Relaxed surfaces of Ta2Pd3Ni3 (P21/m)

Miller indices refer to the conventional cell with roughly a = 4.7 Å, b = 5.3 Å, c = 8.8 Å, beta = 98.8°. A slab's termination, or an adsorbate's site, needn't be the most stable one. Unless it was free, the lattice is the bulk crystal's, which may come from another functional.

A (001) slab (6 Ni, 6 Pd and 4 Ta atoms), relaxed in RPBE:
16
Lattice="4.8012 0 0 0 5.4298 0 0 0 21.3772" pbc="T T F"
Pd 4.019 4.072 7.299
Pd 1.625 2.716 7.458
Pd 1.625 5.428 7.458
Ta 4.008 1.357 7.705
Ta 2.555 4.072 9.588
Ni 0.079 0.013 9.67
Ni 2.524 1.357 9.677
Ni 0.079 2.701 9.67
Ni 3.386 2.728 11.707
Ni 0.942 4.072 11.7
Ni 3.386 5.416 11.707
Ta 0.91 1.357 11.79
Ta 4.259 4.072 13.672
Pd 1.84 0.001 13.919
Pd 1.84 2.713 13.919
Pd 4.248 1.357 14.079

A (001) slab with C added as an adsorbate (1 C, 12 Ni, 12 Pd and 8 Ta atoms), relaxed in RPBE with the first 16 atoms held:
33
Lattice="4.8012 5.4298 0 -4.8012 5.4298 0 0 0 21.3772" pbc="T T F"
Pd -0.782 4.072 6.049
Pd -0.782 9.502 6.049
Pd 1.625 2.716 6.208
Pd -3.176 5.428 6.208
Pd 1.625 5.428 6.208
Pd 1.625 8.146 6.208
Ta -0.794 1.357 6.455
Ta -0.794 6.787 6.455
Ta -2.246 4.072 8.338
Ta 2.555 4.072 8.338
Ni 0.079 2.701 8.42
Ni -4.722 5.443 8.42
Ni 0.079 5.443 8.42
Ni -2.278 6.787 8.427
Ni 2.524 6.787 8.427
Ni 0.079 8.131 8.42
Ni -1.431 5.417 10.443
Ni -1.461 8.168 10.428
Ni 1 9.506 10.428
Ta 0.916 1.365 10.501
Ni -1.406 2.726 10.459
Ni 0.956 4.108 10.476
Ni 3.35 5.392 10.471
Ta 0.899 6.806 10.517
Ta -0.592 4.083 12.431
Ta -0.509 9.388 12.502
Pd 1.816 2.716 12.619
Pd -2.959 5.423 12.654
Pd 1.745 5.42 12.74
Pd 1.817 8.144 12.675
Pd -0.552 1.445 12.85
Pd -0.601 6.771 12.797
C 3.446 5.319 13.738

A (001) slab with C added as an adsorbate (1 C, 12 Ni, 12 Pd and 8 Ta atoms), relaxed in RPBE with the first 16 atoms held:
33
Lattice="4.8012 5.4298 0 -4.8012 5.4298 0 0 0 21.3772" pbc="T T F"
Pd -0.782 4.072 6.049
Pd -0.782 9.502 6.049
Pd 1.625 2.716 6.208
Pd -3.176 5.428 6.208
Pd 1.625 5.428 6.208
Pd 1.625 8.146 6.208
Ta -0.794 1.357 6.455
Ta -0.794 6.787 6.455
Ta -2.246 4.072 8.338
Ta 2.555 4.072 8.338
Ni 0.079 2.701 8.42
Ni -4.722 5.443 8.42
Ni 0.079 5.443 8.42
Ni -2.278 6.787 8.427
Ni 2.524 6.787 8.427
Ni 0.079 8.131 8.42
Ni 3.316 5.446 10.404
Ni -1.433 8.171 10.444
Ni 0.966 9.488 10.446
Ta 0.912 1.345 10.515
Ni -1.453 2.722 10.464
Ni 0.963 4.068 10.453
Ni -1.414 5.427 10.468
Ta 0.894 6.779 10.524
Ta -0.581 4.066 12.431
Ta -0.603 9.571 12.513
Pd 1.793 2.704 12.661
Pd -3.012 5.405 12.654
Pd 1.81 5.403 12.669
Pd -0.582 1.363 12.759
Pd 1.877 8.114 12.77
Pd -0.637 6.696 12.879
C 0.196 8.251 13.811

A (001) slab with O added as an adsorbate (12 Ni, 1 O, 12 Pd and 8 Ta atoms), relaxed in RPBE with the first 16 atoms held:
33
Lattice="4.8012 5.4298 0 -4.8012 5.4298 0 0 0 21.3772" pbc="T T F"
Pd -0.782 4.072 6.049
Pd -0.782 9.502 6.049
Pd 1.625 2.716 6.208
Pd -3.176 5.428 6.208
Pd 1.625 5.428 6.208
Pd 1.625 8.146 6.208
Ta -0.794 1.357 6.455
Ta -0.794 6.787 6.455
Ta -2.246 4.072 8.338
Ta 2.555 4.072 8.338
Ni 0.079 2.701 8.42
Ni -4.722 5.443 8.42
Ni 0.079 5.443 8.42
Ni -2.278 6.787 8.427
Ni 2.524 6.787 8.427
Ni 0.079 8.131 8.42
Ni -1.436 2.729 10.443
Ni 0.93 4.073 10.428
Ni -1.437 5.416 10.443
Ni 1.013 9.503 10.414
Ta 0.894 1.348 10.511
Ni 3.351 5.403 10.451
Ta 0.894 6.797 10.512
Ni -1.45 8.172 10.451
Ta -0.576 4.073 12.398
Pd 1.788 2.712 12.614
Pd 1.789 5.435 12.615
Pd -2.993 5.433 12.659
Pd 1.808 8.144 12.66
Pd -0.59 1.394 12.756
Pd -0.59 6.752 12.757
Ta -0.561 9.503 12.781
O -1.141 9.505 14.444

A (001) slab (12 Ni, 12 Pd and 8 Ta atoms), relaxed in RPBE with the first 16 atoms held:
32
Lattice="4.8012 5.4298 0 -4.8012 5.4298 0 0 0 21.3772" pbc="T T F"
Pd -0.782 4.072 6.049
Pd -0.782 9.502 6.049
Pd 1.625 2.716 6.208
Pd -3.176 5.428 6.208
Pd 1.625 5.428 6.208
Pd 1.625 8.146 6.208
Ta -0.794 1.357 6.455
Ta -0.794 6.787 6.455
Ta -2.246 4.072 8.338
Ta 2.555 4.072 8.338
Ni 0.079 2.701 8.42
Ni -4.722 5.443 8.42
Ni 0.079 5.443 8.42
Ni -2.278 6.787 8.427
Ni 2.524 6.787 8.427
Ni 0.079 8.131 8.42
Ni 0.937 4.073 10.447
Ni 0.939 9.503 10.447
Ta 0.908 1.358 10.536
Ni -1.418 2.728 10.454
Ni -1.418 5.417 10.453
Ni 3.383 5.417 10.454
Ta 0.908 6.787 10.536
Ni -1.418 8.158 10.455
Ta -0.547 4.073 12.419
Ta -0.544 9.503 12.42
Pd 1.837 2.715 12.664
Pd -2.963 5.433 12.662
Pd 1.838 5.432 12.665
Pd 1.838 8.144 12.664
Pd -0.556 1.357 12.83
Pd -0.556 6.789 12.831
